Relaxed surfaces of Pt4Co5Mn (C2)

Miller indices refer to the conventional cell with roughly a = 9.1 Å, b = 5.3 Å, c = 10.9 Å, beta = 98.0°. A slab's termination, or an adsorbate's site, needn't be the most stable one. Unless it was free, the lattice is the bulk crystal's, which may come from another functional.

A (001) slab (10 Co, 2 Mn and 8 Pt atoms, net moment 29.3 μB), relaxed in RPBE:
20
Lattice="5.353 0 0 2.6155 4.6704 0 0 0 23.0623" pbc="T T F"
Pt 2.624 1.536 7.143
Pt 6.591 3.87 7.208
Co 5.221 1.589 7.348
Co 3.955 3.805 7.284
Co 3.931 0.762 9.318
Mn 2.543 3.048 9.337
Pt 1.217 0.677 9.363
Co 5.173 3.017 9.353
Pt 2.601 1.511 11.531
Co 5.239 1.511 11.463
Pt 6.568 3.876 11.531
Co 3.928 3.881 11.6
Co 0.031 0.004 13.709
Pt 4.005 2.312 13.699
Mn 6.642 2.312 13.725
Co 5.22 4.655 13.745
Co 3.869 3.934 15.714
Co 5.291 1.45 15.778
Pt 2.569 1.503 15.919
Pt 6.562 3.853 15.854

A (001) slab with O added as an adsorbate (30 Co, 6 Mn, 1 O and 24 Pt atoms, net moment 87.1 μB), relaxed in RPBE with the first 36 atoms held:
61
Lattice="7.9685 4.6704 0 -0.1219 9.3409 0 0 0 23.0623" pbc="T T F"
Pt 5.24 6.206 5.893
Pt 2.502 10.877 5.893
Pt 7.855 10.877 5.893
Co 3.955 3.805 6.034
Pt 1.238 3.87 5.958
Pt 6.591 3.87 5.958
Co 1.218 8.475 6.034
Pt 3.854 8.541 5.958
Co 6.571 8.475 6.034
Co 2.483 6.259 6.098
Co 7.836 6.259 6.098
Co 5.099 10.93 6.098
Mn 2.543 3.048 8.087
Pt 3.832 5.348 8.113
Co 1.194 5.432 8.068
Co 6.547 5.432 8.068
Co 2.435 7.688 8.103
Mn 5.159 7.718 8.087
Co 7.788 7.688 8.103
Pt 1.095 10.018 8.113
Pt 6.448 10.018 8.113
Co 3.809 10.103 8.068
Co 5.051 12.358 8.103
Mn 7.774 12.388 8.087
Co 2.501 6.182 10.213
Co 7.854 6.182 10.213
Co 5.117 10.852 10.213
Pt 1.215 3.876 10.281
Co 3.928 3.881 10.35
Pt 6.568 3.876 10.281
Pt 5.217 6.181 10.281
Pt 3.831 8.546 10.281
Co 1.191 8.551 10.35
Co 6.544 8.551 10.35
Pt 2.48 10.852 10.281
Pt 7.833 10.852 10.281
Co -0.087 9.344 12.448
Co 5.262 9.35 12.444
Mn 1.28 2.305 12.457
Co 5.213 4.646 12.495
Co 2.648 4.668 12.484
Pt 1.273 6.968 12.455
Mn 3.897 6.977 12.49
Pt 6.609 6.978 12.456
Co 2.48 9.324 12.481
Co 7.832 9.324 12.477
Mn 6.517 11.647 12.462
Pt 3.874 11.667 12.453
Co 3.885 3.906 14.542
Co 7.922 6.119 14.513
Co 1.15 8.59 14.452
Co 6.479 8.623 14.45
Co 5.163 10.821 14.519
Pt 1.155 3.825 14.574
Co 2.501 6.166 14.637
Pt 3.837 8.571 14.585
Pt 6.481 13.186 14.58
Pt 2.556 1.504 14.652
Pt 5.291 6.24 14.703
Pt 7.791 10.84 14.655
O 3.728 5.332 15.778

A (001) slab with O added as an adsorbate (30 Co, 6 Mn, 1 O and 24 Pt atoms, net moment 87.1 μB), relaxed in RPBE with the first 36 atoms held:
61
Lattice="7.9685 4.6704 0 -0.1219 9.3409 0 0 0 23.0623" pbc="T T F"
Pt 5.24 6.206 5.893
Pt 2.502 10.877 5.893
Pt 7.855 10.877 5.893
Co 3.955 3.805 6.034
Pt 1.238 3.87 5.958
Pt 6.591 3.87 5.958
Co 1.218 8.475 6.034
Pt 3.854 8.541 5.958
Co 6.571 8.475 6.034
Co 2.483 6.259 6.098
Co 7.836 6.259 6.098
Co 5.099 10.93 6.098
Mn 2.543 3.048 8.087
Pt 3.832 5.348 8.113
Co 1.194 5.432 8.068
Co 6.547 5.432 8.068
Co 2.435 7.688 8.103
Mn 5.159 7.718 8.087
Co 7.788 7.688 8.103
Pt 1.095 10.018 8.113
Pt 6.448 10.018 8.113
Co 3.809 10.103 8.068
Co 5.051 12.358 8.103
Mn 7.774 12.388 8.087
Co 2.501 6.182 10.213
Co 7.854 6.182 10.213
Co 5.117 10.852 10.213
Pt 1.215 3.876 10.281
Co 3.928 3.881 10.35
Pt 6.568 3.876 10.281
Pt 5.217 6.181 10.281
Pt 3.831 8.546 10.281
Co 1.191 8.551 10.35
Co 6.544 8.551 10.35
Pt 2.48 10.852 10.281
Pt 7.833 10.852 10.281
Pt 1.279 6.985 12.444
Pt 6.634 6.985 12.436
Co 5.276 9.354 12.432
Pt 3.897 11.662 12.436
Mn 1.299 2.321 12.465
Co 2.653 4.685 12.469
Co 5.223 4.666 12.484
Mn 3.9 6.987 12.48
Co -0.068 9.348 12.48
Co 2.475 9.329 12.507
Co 7.846 9.344 12.5
Mn 6.543 11.664 12.478
Co 6.505 8.611 14.441
Co 3.875 3.958 14.454
Co 7.932 6.131 14.515
Co 5.186 10.82 14.504
Pt 2.596 1.528 14.648
Pt 1.212 3.834 14.588
Pt 6.532 3.875 14.589
Co 2.603 6.131 14.639
Pt 5.212 6.197 14.649
Co 1.168 8.641 14.556
Pt 3.913 8.582 14.573
Pt 7.722 10.81 14.738
O 1.37 7.123 15.671

A (001) slab with O added as an adsorbate (30 Co, 6 Mn, 1 O and 24 Pt atoms, net moment 87.1 μB), relaxed in RPBE with the first 36 atoms held:
61
Lattice="7.9685 4.6704 0 -0.1219 9.3409 0 0 0 23.0623" pbc="T T F"
Pt 5.24 6.206 5.893
Pt 2.502 10.877 5.893
Pt 7.855 10.877 5.893
Co 3.955 3.805 6.034
Pt 1.238 3.87 5.958
Pt 6.591 3.87 5.958
Co 1.218 8.475 6.034
Pt 3.854 8.541 5.958
Co 6.571 8.475 6.034
Co 2.483 6.259 6.098
Co 7.836 6.259 6.098
Co 5.099 10.93 6.098
Mn 2.543 3.048 8.087
Pt 3.832 5.348 8.113
Co 1.194 5.432 8.068
Co 6.547 5.432 8.068
Co 2.435 7.688 8.103
Mn 5.159 7.718 8.087
Co 7.788 7.688 8.103
Pt 1.095 10.018 8.113
Pt 6.448 10.018 8.113
Co 3.809 10.103 8.068
Co 5.051 12.358 8.103
Mn 7.774 12.388 8.087
Co 2.501 6.182 10.213
Co 7.854 6.182 10.213
Co 5.117 10.852 10.213
Pt 1.215 3.876 10.281
Co 3.928 3.881 10.35
Pt 6.568 3.876 10.281
Pt 5.217 6.181 10.281
Pt 3.831 8.546 10.281
Co 1.191 8.551 10.35
Co 6.544 8.551 10.35
Pt 2.48 10.852 10.281
Pt 7.833 10.852 10.281
Pt 6.624 6.984 12.427
Co 5.268 9.352 12.447
Mn 1.296 2.328 12.48
Co 2.653 4.67 12.468
Co 5.216 4.651 12.502
Pt 1.277 6.966 12.458
Mn 3.901 6.969 12.478
Co -0.079 9.346 12.451
Co 2.486 9.32 12.478
Co 7.857 9.32 12.501
Pt 3.883 11.667 12.455
Mn 6.524 11.655 12.462
Co 6.499 8.599 14.444
Co 3.926 3.877 14.542
Co 7.914 6.139 14.505
Co 1.146 8.575 14.457
Co 5.163 10.812 14.516
Pt 6.581 3.865 14.584
Co 2.529 6.225 14.629
Pt 5.264 6.221 14.647
Pt 3.844 8.533 14.583
Pt 1.135 3.805 14.682
Pt 2.436 10.795 14.651
Pt 7.759 10.856 14.656
O 2.745 4.725 15.723

A (001) slab (30 Co, 6 Mn and 24 Pt atoms, net moment 86.9 μB), relaxed in RPBE with the first 36 atoms held:
60
Lattice="7.9685 4.6704 0 -0.1219 9.3409 0 0 0 23.0623" pbc="T T F"
Pt 5.24 6.206 5.893
Pt 2.502 10.877 5.893
Pt 7.855 10.877 5.893
Co 3.955 3.805 6.034
Pt 1.238 3.87 5.958
Pt 6.591 3.87 5.958
Co 1.218 8.475 6.034
Pt 3.854 8.541 5.958
Co 6.571 8.475 6.034
Co 2.483 6.259 6.098
Co 7.836 6.259 6.098
Co 5.099 10.93 6.098
Mn 2.543 3.048 8.087
Pt 3.832 5.348 8.113
Co 1.194 5.432 8.068
Co 6.547 5.432 8.068
Co 2.435 7.688 8.103
Mn 5.159 7.718 8.087
Co 7.788 7.688 8.103
Pt 1.095 10.018 8.113
Pt 6.448 10.018 8.113
Co 3.809 10.103 8.068
Co 5.051 12.358 8.103
Mn 7.774 12.388 8.087
Co 2.501 6.182 10.213
Co 7.854 6.182 10.213
Co 5.117 10.852 10.213
Pt 1.215 3.876 10.281
Co 3.928 3.881 10.35
Pt 6.568 3.876 10.281
Pt 5.217 6.181 10.281
Pt 3.831 8.546 10.281
Co 1.191 8.551 10.35
Co 6.544 8.551 10.35
Pt 2.48 10.852 10.281
Pt 7.833 10.852 10.281
Pt 1.271 6.983 12.447
Pt 6.622 6.983 12.448
Pt 3.885 11.655 12.448
Mn 1.29 2.314 12.475
Co 2.646 4.676 12.456
Co 5.224 4.658 12.494
Mn 3.907 6.984 12.476
Co -0.091 9.347 12.456
Co 2.487 9.329 12.493
Co 5.262 9.347 12.457
Co 7.84 9.328 12.493
Mn 6.522 11.654 12.475
Co 3.87 3.941 14.457
Co 2.558 6.121 14.521
Co 7.91 6.122 14.525
Co 1.132 8.611 14.458
Co 6.485 8.61 14.46
Co 5.173 10.793 14.524
Pt 1.209 3.854 14.601
Pt 6.563 3.853 14.601
Pt 3.824 8.525 14.601
Pt 5.187 6.176 14.666
Pt 2.45 10.846 14.664
Pt 7.802 10.845 14.664
